Relaxed point defects in Zr3GeO7 (C2/c)

Each is one defect in a periodic cell, named by the atoms that it adds and removes. Nearby atoms may have rearranged, and its site needn't be the most stable one. Unless it was free, the lattice is the bulk crystal's, which may come from another functional.

N in place of one O atom (Ge36NO251Zr108, atomic moments summing to 0.8 μB), loosely relaxed in r2SCAN+rVV10:
396
Lattice="0 15.5427 0 0.5659 0 -16.0018 -20.2214 7.7714 0.0541" pbc="T T T"
O -16.84 7.352 -15.858
O -9.287 7.805 -15.888
Ge -18.371 11.381 -15.928
O -16.845 12.538 -15.859
O -9.289 12.985 -15.887
Ge -18.361 16.559 -15.939
O -16.841 17.718 -15.86
O -9.288 18.168 -15.889
Ge -18.368 21.74 -15.925
O -7.344 5.58 -15.456
O -7.343 10.76 -15.453
O -7.348 15.942 -15.456
Zr -5.599 6.694 -15.364
O -14.91 10.326 -15.412
Zr -5.591 11.856 -15.359
O -14.904 15.505 -15.417
Zr -5.605 17.05 -15.365
O -14.903 20.685 -15.415
Zr -3.311 4.092 -15.233
O -14.421 7.795 -15.206
Zr -3.261 9.247 -15.218
O -14.426 12.974 -15.205
Zr -3.319 14.456 -15.227
O -14.418 18.158 -15.21
O -1.613 2.871 -14.96
N -1.581 8.044 -14.976
O -1.608 13.257 -14.966
O -12.468 5.586 -14.792
O -12.472 10.765 -14.792
O -12.471 15.947 -14.792
Zr -10.726 6.693 -14.704
Zr -10.727 11.871 -14.705
Zr -10.725 17.052 -14.706
Zr -8.446 4.102 -14.575
Zr -8.446 9.281 -14.571
Zr -8.443 14.457 -14.573
O -6.706 2.992 -14.488
O -6.707 8.174 -14.487
O -6.703 13.346 -14.486
O -17.569 10.664 -14.312
O -17.557 15.849 -14.321
O -17.564 21.017 -14.311
O -4.748 5.197 -14.076
Zr -15.859 6.69 -14.052
O -4.733 10.382 -14.052
Zr -15.869 11.875 -14.053
O -4.756 15.56 -14.072
Zr -15.847 17.06 -14.056
O -4.271 2.546 -13.865
O -4.284 7.724 -13.851
Zr -13.571 9.284 -13.913
O -4.266 12.911 -13.862
Zr -13.57 14.465 -13.916
Zr -13.566 19.648 -13.915
O -11.831 8.173 -13.821
O -11.834 13.351 -13.82
O -11.829 18.534 -13.822
Ge -0.81 3.601 -13.356
O -2.331 4.76 -13.424
O -9.888 5.215 -13.39
Ge -0.854 8.696 -13.388
O -2.292 9.949 -13.383
O -9.89 10.396 -13.388
Ge -0.81 13.97 -13.353
O -2.335 15.124 -13.419
O -9.889 15.575 -13.391
Ge -18.463 9.354 -13.255
Ge -18.464 14.584 -13.269
Ge -18.461 19.711 -13.257
O -9.384 7.74 -13.22
O -16.935 8.2 -13.192
O -9.385 12.921 -13.221
O -16.975 13.387 -13.194
O -9.383 18.101 -13.223
O -16.933 18.559 -13.193
O -7.441 4.783 -12.791
O -7.442 9.965 -12.789
O -15.003 10.413 -12.75
O -7.441 15.142 -12.79
Zr -5.699 3.673 -12.701
Zr -5.696 8.859 -12.697
Zr -5.699 14.03 -12.7
O -15.006 15.591 -12.749
O -14.999 20.771 -12.748
Zr -3.409 6.265 -12.563
Zr -3.407 11.445 -12.555
Zr -3.414 16.628 -12.562
O -14.517 7.757 -12.539
O -14.538 12.941 -12.542
O -14.515 18.12 -12.54
O -1.709 2.301 -12.297
O -1.706 12.667 -12.295
O -1.707 7.474 -12.24
O -12.567 9.965 -12.125
O -12.569 15.144 -12.127
O -12.564 20.326 -12.126
Zr -10.823 8.856 -12.038
Zr -10.823 14.036 -12.04
Zr -10.821 19.217 -12.039
Zr -8.54 6.265 -11.906
Zr -8.543 11.445 -11.906
Zr -8.542 16.624 -11.909
O -6.802 7.373 -11.818
O -6.802 12.552 -11.817
O -6.803 17.734 -11.821
O -17.671 15.261 -11.651
O -17.657 10.076 -11.645
O -17.659 20.433 -11.645
O -4.846 5.165 -11.41
Zr -15.954 8.861 -11.384
O -4.849 10.344 -11.396
Zr -15.961 14.043 -11.385
O -4.852 15.524 -11.406
Zr -15.954 19.224 -11.385
O -4.369 2.634 -11.198
Zr -13.663 6.266 -11.247
O -11.925 7.376 -11.154
O -4.363 7.816 -11.194
Zr -13.668 11.448 -11.249
O -11.929 12.558 -11.155
O -4.366 12.994 -11.197
Zr -13.666 16.627 -11.248
O -11.927 17.737 -11.156
O -2.433 15.966 -10.754
Ge -0.908 1.577 -10.687
O -9.984 5.15 -10.723
O -2.429 5.597 -10.746
O -9.986 10.331 -10.722
O -2.434 10.791 -10.737
Ge -0.907 11.941 -10.685
O -9.986 15.512 -10.724
Ge -0.908 6.749 -10.648
O -9.478 7.806 -10.554
Ge -18.558 11.378 -10.587
O -9.481 12.987 -10.556
Ge -18.563 16.564 -10.593
O -9.479 18.167 -10.556
Ge -18.556 21.74 -10.587
O -17.028 7.351 -10.525
O -17.033 12.537 -10.526
O -17.041 17.716 -10.527
O -7.536 5.58 -10.123
O -15.095 10.323 -10.082
O -7.538 10.762 -10.121
O -15.102 15.502 -10.084
O -7.539 15.942 -10.124
O -15.094 20.683 -10.082
Zr -5.795 6.693 -10.033
Zr -5.795 11.87 -10.029
Zr -5.798 17.05 -10.032
Zr -3.512 4.092 -9.893
O -14.61 7.793 -9.873
Zr -3.507 9.278 -9.888
O -14.613 12.976 -9.876
Zr -3.508 14.457 -9.895
O -14.618 18.153 -9.874
O -1.807 2.881 -9.631
O -1.805 8.06 -9.608
O -1.803 13.247 -9.63
O -12.659 5.584 -9.459
O -12.662 10.767 -9.46
O -12.664 15.947 -9.46
Zr -10.916 6.691 -9.371
Zr -10.918 11.872 -9.372
Zr -10.918 17.053 -9.373
O -6.898 2.991 -9.154
Zr -8.638 4.1 -9.24
O -6.898 8.172 -9.151
Zr -8.637 9.281 -9.239
O -6.899 13.353 -9.152
Zr -8.639 14.461 -9.24
O -17.75 10.659 -8.977
O -17.762 15.839 -8.985
O -17.749 21.018 -8.977
O -4.948 5.198 -8.74
Zr -16.046 6.689 -8.717
O -4.947 10.38 -8.735
Zr -16.046 11.87 -8.717
O -4.947 15.559 -8.739
Zr -16.05 17.05 -8.717
Zr -13.757 9.282 -8.58
Zr -13.76 14.463 -8.581
Zr -13.758 19.644 -8.581
O -4.466 2.545 -8.531
O -4.463 7.728 -8.528
O -12.018 8.172 -8.488
O -4.464 12.909 -8.529
O -12.02 13.353 -8.489
O -12.02 18.533 -8.489
O -2.531 4.756 -8.084
O -10.079 5.214 -8.057
O -2.531 9.938 -8.075
O -10.079 10.396 -8.056
O -2.53 15.119 -8.086
O -10.081 15.576 -8.057
Ge -1.005 3.604 -8.02
Ge -1.004 8.789 -8.004
Ge -1.002 13.967 -8.018
O -9.572 7.739 -7.887
O -17.121 8.198 -7.858
Ge -18.649 9.352 -7.921
O -9.574 12.921 -7.888
O -17.121 13.381 -7.861
Ge -18.651 14.531 -7.919
O -9.574 18.101 -7.889
O -17.122 18.558 -7.858
Ge -18.649 19.713 -7.919
O -7.634 4.781 -7.456
O -7.633 9.962 -7.454
O -7.634 15.144 -7.456
Zr -5.893 3.671 -7.365
Zr -5.891 8.853 -7.363
O -15.186 10.409 -7.415
Zr -5.893 14.033 -7.364
O -15.19 15.59 -7.417
O -15.186 20.77 -7.415
Zr -3.605 6.266 -7.226
O -14.703 7.756 -7.206
Zr -3.606 11.448 -7.223
O -14.704 12.937 -7.207
Zr -3.606 16.626 -7.227
O -14.705 18.116 -7.208
O -1.901 2.295 -6.968
O -1.898 7.475 -6.961
O -1.9 12.659 -6.965
O -12.752 9.963 -6.792
O -12.755 15.144 -6.793
O -12.753 20.324 -6.793
Zr -11.01 8.855 -6.704
Zr -11.012 14.035 -6.705
Zr -11.012 19.217 -6.705
Zr -8.733 6.263 -6.572
Zr -8.733 11.444 -6.572
Zr -8.734 16.625 -6.573
O -6.992 7.37 -6.486
O -6.993 12.552 -6.485
O -6.995 17.732 -6.486
O -17.843 10.073 -6.311
O -17.842 15.256 -6.312
O -17.842 20.435 -6.31
O -5.042 5.162 -6.074
O -5.043 10.343 -6.071
O -5.044 15.523 -6.072
Zr -16.14 8.86 -6.05
Zr -16.141 14.04 -6.05
Zr -16.139 19.222 -6.05
O -4.561 2.63 -5.867
Zr -13.851 6.265 -5.913
O -4.557 7.814 -5.864
Zr -13.851 11.445 -5.913
O -4.56 12.995 -5.863
Zr -13.853 16.627 -5.914
O -12.112 7.375 -5.82
O -12.113 12.555 -5.82
O -12.113 17.737 -5.821
Ge -1.096 1.571 -5.359
O -10.173 5.149 -5.389
O -2.624 5.603 -5.42
Ge -1.096 6.754 -5.351
O -10.172 10.329 -5.388
O -2.625 10.788 -5.413
Ge -1.097 11.939 -5.353
O -10.175 15.511 -5.39
O -2.624 15.961 -5.422
Ge -18.743 11.378 -5.254
Ge -18.742 16.56 -5.253
Ge -18.743 21.741 -5.254
O -17.216 7.353 -5.189
O -9.665 7.804 -5.221
O -17.216 12.533 -5.19
O -9.667 12.986 -5.221
O -17.215 17.714 -5.19
O -9.667 18.167 -5.222
O -7.727 5.579 -4.79
O -7.726 10.761 -4.789
O -7.729 15.941 -4.79
Zr -5.985 6.689 -4.696
O -15.281 10.321 -4.746
Zr -5.985 11.869 -4.694
O -15.281 15.501 -4.748
Zr -5.988 17.049 -4.697
O -15.28 20.683 -4.747
Zr -3.698 4.089 -4.566
Zr -3.698 9.275 -4.559
Zr -3.7 14.455 -4.559
O -14.796 7.792 -4.538
O -14.797 12.972 -4.538
O -14.797 18.154 -4.539
O -1.994 2.874 -4.304
O -1.987 8.075 -4.313
O -1.994 13.246 -4.301
O -12.845 5.583 -4.125
O -12.846 10.764 -4.124
O -12.847 15.945 -4.126
Zr -11.103 6.691 -4.036
Zr -11.103 11.87 -4.036
Zr -11.104 17.053 -4.038
Zr -8.826 4.1 -3.905
Zr -8.822 9.279 -3.903
Zr -8.827 14.46 -3.905
O -7.087 2.989 -3.818
O -7.084 8.17 -3.817
O -7.089 13.351 -3.816
O -17.938 10.657 -3.643
O -17.937 15.836 -3.643
O -17.937 21.019 -3.643
O -5.137 5.194 -3.408
Zr -16.234 6.689 -3.383
O -5.133 10.378 -3.407
Zr -16.234 11.867 -3.384
O -5.138 15.559 -3.406
Zr -16.234 17.05 -3.383
O -4.655 2.542 -3.199
O -4.647 7.722 -3.201
O -12.205 8.172 -3.153
Zr -13.944 9.282 -3.245
O -4.654 12.908 -3.195
O -12.205 13.352 -3.153
Zr -13.943 14.462 -3.247
O -12.206 18.533 -3.153
Zr -13.944 19.644 -3.246
O -2.726 4.738 -2.768
O -2.717 15.12 -2.756
Ge -1.194 3.6 -2.691
O -10.265 5.215 -2.721
Ge -1.188 8.775 -2.692
O -2.721 9.919 -2.737
O -10.264 10.395 -2.72
Ge -1.191 13.966 -2.69
O -10.268 15.576 -2.722
O -9.759 7.739 -2.552
Ge -18.838 9.35 -2.588
O -9.759 12.92 -2.553
Ge -18.836 14.531 -2.586
O -9.76 18.101 -2.554
Ge -18.838 19.714 -2.588
O -17.309 8.197 -2.522
O -17.31 13.377 -2.523
O -17.309 18.559 -2.524
O -7.818 4.782 -2.122
O -7.818 9.96 -2.119
O -15.374 10.408 -2.079
O -7.822 15.144 -2.121
O -15.372 15.588 -2.081
O -15.373 20.77 -2.08
Zr -6.078 3.67 -2.029
Zr -6.07 8.852 -2.026
Zr -6.081 14.031 -2.027
Zr -3.79 6.252 -1.903
O -14.891 7.756 -1.87
Zr -3.792 11.444 -1.888
O -14.89 12.936 -1.872
Zr -3.793 16.626 -1.894
O -14.891 18.118 -1.872
O -2.056 7.417 -1.689
O -2.088 2.294 -1.633
O -2.086 12.662 -1.636
O -12.94 9.963 -1.455
O -12.94 15.143 -1.457
O -12.941 20.324 -1.456
Zr -11.196 8.856 -1.37
Zr -11.197 14.034 -1.37
Zr -11.197 19.218 -1.37
Zr -8.915 6.264 -1.237
Zr -8.914 11.444 -1.236
Zr -8.921 16.625 -1.238
O -7.18 17.732 -1.151
O -7.175 7.372 -1.148
O -7.177 12.549 -1.148
O -18.033 10.075 -0.977
O -18.022 15.257 -0.981
O -18.031 20.435 -0.977
O -5.219 5.157 -0.736
Zr -16.33 8.86 -0.716
O -5.231 10.341 -0.742
Zr -16.324 14.04 -0.72
O -5.23 15.524 -0.738
Zr -16.327 19.226 -0.72
Zr -14.038 6.267 -0.579
Zr -14.04 11.445 -0.578
Zr -14.037 16.627 -0.582
O -4.744 2.63 -0.53
O -12.299 7.376 -0.487
O -4.73 7.802 -0.533
O -12.302 12.556 -0.485
O -4.747 12.998 -0.529
O -12.299 17.736 -0.487
O -10.358 5.151 -0.054
O -2.767 5.55 -0.124
O -10.359 10.331 -0.053
O -2.833 10.827 -0.072
O -10.36 15.511 -0.055
O -2.81 15.964 -0.087
Ge -1.284 1.573 -0.023
Ge -1.303 6.78 -0.02
Ge -1.291 11.94 -0.02
